Relaxed structures from a DFT study of CFC(O)O adsorbed on Ru(0001)

They can include metastable forms and reference structures, such as a clean host or a free molecule. Learned potentials proposed many of the starting structures, and made any amorphous part.

A slab (C2FO2Ru64), relaxed in rev-vdW-DF2 with the first 32 atoms held:
69
Lattice="10.8425 0 0 -5.4212 9.3898 0 0 0 22.5" pbc="T T F"
Ru 0 1.565 6
Ru 2.711 1.565 6
Ru 5.421 1.565 6
Ru 8.132 1.565 6
Ru -1.355 3.912 6
Ru 1.355 3.912 6
Ru 4.066 3.912 6
Ru 6.777 3.912 6
Ru -2.711 6.26 6
Ru 0 6.26 6
Ru 2.711 6.26 6
Ru 5.421 6.26 6
Ru -4.066 8.607 6
Ru -1.355 8.607 6
Ru 1.355 8.607 6
Ru 4.066 8.607 6
Ru 1.355 0.783 8.138
Ru 4.066 0.783 8.138
Ru 6.777 0.783 8.138
Ru 9.487 0.783 8.138
Ru 0 3.13 8.138
Ru 2.711 3.13 8.138
Ru 5.421 3.13 8.138
Ru 8.132 3.13 8.138
Ru -1.355 5.477 8.138
Ru 1.355 5.477 8.138
Ru 4.066 5.477 8.138
Ru 6.777 5.477 8.138
Ru -2.711 7.825 8.138
Ru 0 7.825 8.138
Ru 2.711 7.825 8.138
Ru 5.421 7.825 8.138
Ru -2.699 6.257 10.244
Ru 2.712 6.256 10.244
Ru 5.427 1.545 10.264
Ru 0.007 1.561 10.267
Ru 2.717 1.56 10.269
Ru 8.138 1.56 10.268
Ru -1.35 3.911 10.274
Ru 1.364 3.911 10.275
Ru 4.076 3.911 10.27
Ru 6.777 3.911 10.268
Ru 5.428 6.249 10.258
Ru 0.008 6.255 10.268
Ru -4.061 8.602 10.282
Ru -1.353 8.607 10.275
Ru 1.365 8.608 10.277
Ru 4.074 8.602 10.282
Ru 1.357 0.794 12.331
Ru 4.054 0.75 12.327
Ru 6.792 0.751 12.327
Ru 9.488 0.792 12.331
Ru 0.001 3.128 12.332
Ru 2.684 3.129 12.331
Ru 8.164 3.133 12.328
Ru -1.378 5.478 12.325
Ru 1.383 5.48 12.324
Ru -2.693 7.835 12.329
Ru 0.001 7.812 12.328
Ru 2.704 7.837 12.33
Ru 5.422 7.85 12.348
Ru 5.425 3.117 12.362
Ru 4.062 5.463 12.389
Ru 6.785 5.461 12.388
C 5.428 5.58 13.946
O 5.433 3.228 14.367
F 5.428 6.832 14.631
C 5.436 4.438 14.946
O 5.445 4.609 16.144

A slab (C2FO2Ru64), relaxed in rev-vdW-DF2 with the first 32 atoms held:
69
Lattice="10.8425 0 0 -5.4212 9.3898 0 0 0 22.5" pbc="T T F"
Ru 0 1.565 6
Ru 2.711 1.565 6
Ru 5.421 1.565 6
Ru 8.132 1.565 6
Ru -1.355 3.912 6
Ru 1.355 3.912 6
Ru 4.066 3.912 6
Ru 6.777 3.912 6
Ru -2.711 6.26 6
Ru 0 6.26 6
Ru 2.711 6.26 6
Ru 5.421 6.26 6
Ru -4.066 8.607 6
Ru -1.355 8.607 6
Ru 1.355 8.607 6
Ru 4.066 8.607 6
Ru 1.355 0.783 8.138
Ru 4.066 0.783 8.138
Ru 6.777 0.783 8.138
Ru 9.487 0.783 8.138
Ru 0 3.13 8.138
Ru 2.711 3.13 8.138
Ru 5.421 3.13 8.138
Ru 8.132 3.13 8.138
Ru -1.355 5.477 8.138
Ru 1.355 5.477 8.138
Ru 4.066 5.477 8.138
Ru 6.777 5.477 8.138
Ru -2.711 7.825 8.138
Ru 0 7.825 8.138
Ru 2.711 7.825 8.138
Ru 5.421 7.825 8.138
Ru 2.717 1.571 10.246
Ru 5.424 6.247 10.236
Ru 0.013 1.558 10.284
Ru 5.427 1.563 10.289
Ru 8.128 1.569 10.278
Ru -1.344 3.912 10.276
Ru 1.364 3.898 10.27
Ru 4.07 3.909 10.273
Ru 6.785 3.909 10.274
Ru -2.71 6.248 10.269
Ru 0.004 6.258 10.264
Ru 2.721 6.259 10.268
Ru -4.061 8.603 10.266
Ru -1.349 8.599 10.268
Ru 1.365 8.607 10.269
Ru 4.083 8.596 10.273
Ru 4.087 0.79 12.328
Ru 6.765 0.788 12.324
Ru 9.461 0.802 12.329
Ru 0.012 3.15 12.333
Ru 2.71 3.157 12.333
Ru 5.434 3.15 12.334
Ru 8.129 3.153 12.333
Ru -1.358 5.49 12.325
Ru 1.355 5.476 12.327
Ru 4.066 5.494 12.327
Ru 6.768 5.478 12.324
Ru -2.671 7.824 12.349
Ru 0.036 7.813 12.324
Ru 2.693 7.808 12.326
Ru 1.319 0.784 12.448
Ru 5.404 7.843 12.404
C -5.142 9.079 13.999
O -2.807 9.121 14
F 10.025 0.139 14.753
C -3.921 9.081 14.857
O -3.824 9.143 16.049

A slab (C2FO2Ru64), relaxed in rev-vdW-DF2 with the first 32 atoms held:
69
Lattice="10.8425 0 0 -5.4212 9.3898 0 0 0 22.5" pbc="T T F"
Ru 0 1.565 6
Ru 2.711 1.565 6
Ru 5.421 1.565 6
Ru 8.132 1.565 6
Ru -1.355 3.912 6
Ru 1.355 3.912 6
Ru 4.066 3.912 6
Ru 6.777 3.912 6
Ru -2.711 6.26 6
Ru 0 6.26 6
Ru 2.711 6.26 6
Ru 5.421 6.26 6
Ru -4.066 8.607 6
Ru -1.355 8.607 6
Ru 1.355 8.607 6
Ru 4.066 8.607 6
Ru 1.355 0.783 8.138
Ru 4.066 0.783 8.138
Ru 6.777 0.783 8.138
Ru 9.487 0.783 8.138
Ru 0 3.13 8.138
Ru 2.711 3.13 8.138
Ru 5.421 3.13 8.138
Ru 8.132 3.13 8.138
Ru -1.355 5.477 8.138
Ru 1.355 5.477 8.138
Ru 4.066 5.477 8.138
Ru 6.777 5.477 8.138
Ru -2.711 7.825 8.138
Ru 0 7.825 8.138
Ru 2.711 7.825 8.138
Ru 5.421 7.825 8.138
Ru 0.002 1.564 10.272
Ru 2.719 1.564 10.254
Ru 5.433 1.565 10.253
Ru 8.143 1.556 10.278
Ru -1.344 3.912 10.278
Ru 1.365 3.908 10.275
Ru 4.07 3.902 10.267
Ru 6.781 3.913 10.276
Ru -2.704 6.251 10.27
Ru 0.007 6.258 10.274
Ru 2.718 6.256 10.268
Ru 5.428 6.26 10.269
Ru -4.052 8.607 10.276
Ru -1.348 8.603 10.254
Ru 1.355 8.604 10.268
Ru 4.077 8.601 10.269
Ru 6.803 0.781 12.326
Ru 9.468 0.779 12.321
Ru -0.007 3.148 12.327
Ru 8.138 3.128 12.328
Ru 2.717 3.16 12.33
Ru 5.439 3.15 12.328
Ru -1.34 5.458 12.328
Ru 1.359 5.478 12.331
Ru 4.065 5.473 12.331
Ru 6.767 5.454 12.321
Ru 0.03 7.809 12.327
Ru 2.708 7.822 12.33
Ru 5.388 7.801 12.324
Ru 1.323 0.795 12.356
Ru 4.133 0.818 12.446
Ru -2.712 7.784 12.358
C 3.857 0.66 14.296
O -2.817 8.006 14.449
C -2.864 9.299 14.427
O 1.463 0.597 14.452
F 4.469 1.026 15.417

A slab (C2FO2Ru64), relaxed in rev-vdW-DF2 with the first 32 atoms held:
69
Lattice="10.8425 0 0 -5.4212 9.3898 0 0 0 22.5" pbc="T T F"
Ru 0 1.565 6
Ru 2.711 1.565 6
Ru 5.421 1.565 6
Ru 8.132 1.565 6
Ru -1.355 3.912 6
Ru 1.355 3.912 6
Ru 4.066 3.912 6
Ru 6.777 3.912 6
Ru -2.711 6.26 6
Ru 0 6.26 6
Ru 2.711 6.26 6
Ru 5.421 6.26 6
Ru -4.066 8.607 6
Ru -1.355 8.607 6
Ru 1.355 8.607 6
Ru 4.066 8.607 6
Ru 1.355 0.783 8.138
Ru 4.066 0.783 8.138
Ru 6.777 0.783 8.138
Ru 9.487 0.783 8.138
Ru 0 3.13 8.138
Ru 2.711 3.13 8.138
Ru 5.421 3.13 8.138
Ru 8.132 3.13 8.138
Ru -1.355 5.477 8.138
Ru 1.355 5.477 8.138
Ru 4.066 5.477 8.138
Ru 6.777 5.477 8.138
Ru -2.711 7.825 8.138
Ru 0 7.825 8.138
Ru 2.711 7.825 8.138
Ru 5.421 7.825 8.138
Ru 5.438 1.564 10.235
Ru 0.01 1.56 10.258
Ru 2.722 1.562 10.27
Ru 8.142 1.557 10.275
Ru -1.345 3.91 10.274
Ru 1.363 3.902 10.276
Ru 4.07 3.905 10.28
Ru 6.778 3.915 10.274
Ru -2.706 6.237 10.264
Ru 0.005 6.257 10.265
Ru 2.716 6.255 10.265
Ru 5.421 6.259 10.284
Ru -4.059 8.606 10.266
Ru -1.345 8.612 10.271
Ru 1.358 8.603 10.273
Ru 4.076 8.599 10.271
Ru 6.746 0.777 12.323
Ru 9.453 0.799 12.313
Ru 5.43 3.127 12.326
Ru 8.131 3.125 12.326
Ru -0.012 3.151 12.329
Ru 2.707 3.175 12.342
Ru -1.338 5.44 12.319
Ru 6.761 5.436 12.328
Ru 1.349 5.48 12.332
Ru 4.052 5.468 12.327
Ru -2.681 7.76 12.324
Ru 0.034 7.824 12.328
Ru 2.698 7.818 12.327
Ru 1.301 0.757 12.447
Ru 4.083 0.784 12.401
Ru 5.404 7.814 12.36
C 2.818 0.874 13.968
C -3.382 9.019 14.327
O -4.699 9.19 14.309
O -2.838 7.861 14.42
F 2.747 1.876 14.913

A slab (C2FO2Ru64), relaxed in rev-vdW-DF2 with the first 32 atoms held:
69
Lattice="10.8425 0 0 -5.4212 9.3898 0 0 0 22.5" pbc="T T F"
Ru 0 1.565 6
Ru 2.711 1.565 6
Ru 5.421 1.565 6
Ru 8.132 1.565 6
Ru -1.355 3.912 6
Ru 1.355 3.912 6
Ru 4.066 3.912 6
Ru 6.777 3.912 6
Ru -2.711 6.26 6
Ru 0 6.26 6
Ru 2.711 6.26 6
Ru 5.421 6.26 6
Ru -4.066 8.607 6
Ru -1.355 8.607 6
Ru 1.355 8.607 6
Ru 4.066 8.607 6
Ru 1.355 0.783 8.138
Ru 4.066 0.783 8.138
Ru 6.777 0.783 8.138
Ru 9.487 0.783 8.138
Ru 0 3.13 8.138
Ru 2.711 3.13 8.138
Ru 5.421 3.13 8.138
Ru 8.132 3.13 8.138
Ru -1.355 5.477 8.138
Ru 1.355 5.477 8.138
Ru 4.066 5.477 8.138
Ru 6.777 5.477 8.138
Ru -2.711 7.825 8.138
Ru 0 7.825 8.138
Ru 2.711 7.825 8.138
Ru 5.421 7.825 8.138
Ru -2.696 6.255 10.238
Ru 2.708 6.253 10.236
Ru 5.428 1.546 10.28
Ru 0.008 1.559 10.265
Ru 2.717 1.559 10.274
Ru 8.139 1.559 10.274
Ru -1.352 3.91 10.272
Ru 1.365 3.911 10.271
Ru 4.068 3.914 10.273
Ru 6.787 3.912 10.271
Ru 0.009 6.252 10.275
Ru 5.427 6.252 10.268
Ru -4.063 8.599 10.272
Ru -1.348 8.604 10.275
Ru 1.36 8.604 10.277
Ru 4.076 8.597 10.271
Ru 1.372 0.802 12.327
Ru 4.06 0.76 12.331
Ru 6.79 0.759 12.331
Ru 9.477 0.8 12.326
Ru 0.001 3.129 12.332
Ru 2.691 3.119 12.334
Ru 5.423 3.092 12.333
Ru 8.157 3.121 12.333
Ru -1.371 5.469 12.33
Ru 1.375 5.472 12.331
Ru -2.686 7.827 12.323
Ru 0.001 7.811 12.334
Ru 2.694 7.827 12.324
Ru 4.079 5.434 12.385
Ru 6.768 5.431 12.385
Ru 5.425 7.834 12.369
C 5.423 5.319 13.964
O 5.43 7.682 14.36
F 5.425 4.089 14.676
C 5.425 6.473 14.945
O 5.424 6.317 16.146
